Relaxed crystal structures

TiNi2ZnAl4 (I4/mmm), relaxed in r2SCAN:
{"group": "I4/mmm", "cell": {"a": 3.912, "c": 14.136}, "sites": [["Ti", "2a", 0, 0, 0], ["Ni", "4e", 0, 0, 0.2395], ["Zn", "2b", 0, 0, 0.5], ["Al", "8g", 0, 0.5, 0.1413]]}

TiNiBe4 (F-43m), relaxed in r2SCAN:
{"group": "F-43m", "cell": {"a": 6.136}, "sites": [["Ti", "4a", 0, 0, 0], ["Ni", "4c", 0.25, 0.25, 0.25], ["Be", "16e", 0.6256, 0.6256, 0.6256]]}

TiNi3H4 (Pm-3m), relaxed in r2SCAN:
{"group": "Pm-3m", "cell": {"a": 3.801}, "sites": [["Ti", "1a", 0, 0, 0], ["Ni", "3c", 0, 0.5, 0.5], ["H", "1b", 0.5, 0.5, 0.5], ["H", "3d", 0.5, 0, 0]]}

Ti3NiB4 (Pmmm), relaxed in r2SCAN:
{"group": "Pmmm", "cell": {"a": 3.007, "b": 3.25, "c": 7.963}, "sites": [["Ni", "1a", 0, 0, 0], ["Ti", "2t", 0.5, 0.5, 0.1837], ["Ti", "1g", 0, 0.5, 0.5], ["B", "2q", 0, 0, 0.2751], ["B", "2s", 0.5, 0, 0.3897]]}

TiNiBe4 (P-6m2), relaxed in r2SCAN:
{"group": "P-6m2", "cell": {"a": 4.343, "c": 3.638}, "sites": [["Ti", "1a", 0, 0, 0], ["Ni", "1c", "1/3", "2/3", 0], ["Be", "1e", "2/3", "1/3", 0], ["Be", "3k", 0.4997, 0.5003, 0.5]]}

Ti2NiB2H (Cmmm), relaxed in PBE:
{"group": "Cmmm", "cell": {"a": 3.01, "b": 10.873, "c": 3.335}, "sites": [["Ni", "2a", 0, 0, 0], ["B", "4i", 0, 0.2072, 0], ["Ti", "4j", 0, 0.3597, 0.5], ["H", "2d", 0, 0, 0.5]]}

Ti2NiH4 (I4/mmm), relaxed in PBE:
{"group": "I4/mmm", "cell": {"a": 3.383, "c": 9.14}, "sites": [["Ni", "2a", 0, 0, 0], ["Ti", "4e", 0, 0, 0.3462], ["H", "4c", 0, 0.5, 0], ["H", "4d", 0, 0.5, 0.25]]}

Ti2NiRuBe4 (P4/mmm), relaxed in PBE:
{"group": "P4/mmm", "cell": {"a": 3.928, "c": 5.7}, "sites": [["Ni", "1a", 0, 0, 0], ["Ru", "1d", 0.5, 0.5, 0.5], ["Ti", "1c", 0.5, 0.5, 0], ["Ti", "1b", 0, 0, 0.5], ["Be", "4i", 0, 0.5, 0.2385]]}

TiVNiBe3 (R3m), relaxed in PBE:
{"group": "R3m", "cell": {"a": 4.519, "c": 11.027}, "sites": [["Ni", "3a", 0, 0, 0], ["Ti", "3a", 0, 0, 0.3769], ["V", "3a", 0, 0, 0.623], ["Be", "9b", 0.4992, 0.5008, 0.5004]]}

TiCoNiBe3 (P-6m2), relaxed in r2SCAN:
{"group": "P-6m2", "cell": {"a": 4.449, "c": 3.588}, "sites": [["Ti", "1a", 0, 0, 0], ["Ni", "1c", "1/3", "2/3", 0], ["Co", "1e", "2/3", "1/3", 0], ["Be", "3k", 0.5013, 0.4987, 0.5]]}
